Relaxed crystal structures

Na2ThF6 (Immm), relaxed in r2SCAN:
{"group": "Immm", "cell": {"a": 4.063, "b": 5.525, "c": 11.477}, "sites": [["Th", "2a", 0, 0, 0], ["Na", "4i", 0, 0, 0.3257], ["F", "4h", 0, 0.2667, 0.5], ["F", "8l", 0, 0.2466, 0.1574]]}

NaAuF4 (P4/mbm), relaxed in r2SCAN:
{"group": "P4/mbm", "cell": {"a": 5.543, "c": 5.453}, "sites": [["Na", "2b", 0, 0, 0.5], ["Au", "2d", 0, 0.5, 0], ["F", "8k", 0.1751, 0.6751, 0.251]]}

NaAuF4 (P4/mbm), relaxed in PBEsol:
{"group": "P4/mbm", "cell": {"a": 5.606, "c": 5.464}, "sites": [["Na", "2b", 0, 0, 0.5], ["Au", "2d", 0, 0.5, 0], ["F", "8k", 0.173, 0.673, 0.2498]]}

NaCuF4 (P4/mbm), relaxed in r2SCAN:
{"group": "P4/mbm", "cell": {"a": 5.298, "c": 5.206}, "sites": [["Na", "2b", 0, 0, 0.5], ["Cu", "2d", 0, 0.5, 0], ["F", "8k", 0.1679, 0.6679, 0.2355]]}

NaMgF3 (I4/mcm), relaxed in r2SCAN:
{"group": "I4/mcm", "cell": {"a": 5.391, "c": 7.803}, "sites": [["Na", "4b", 0, 0.5, 0.25], ["Mg", "4c", 0, 0, 0], ["F", "4a", 0, 0, 0.25], ["F", "8h", 0.1847, 0.6847, 0]]}

NaMgF3 (P4/mbm), relaxed in r2SCAN:
{"group": "P4/mbm", "cell": {"a": 5.39, "c": 3.902}, "sites": [["Na", "2c", 0, 0.5, 0.5], ["Mg", "2a", 0, 0, 0], ["F", "2b", 0, 0, 0.5], ["F", "4g", 0.1848, 0.6848, 0]]}
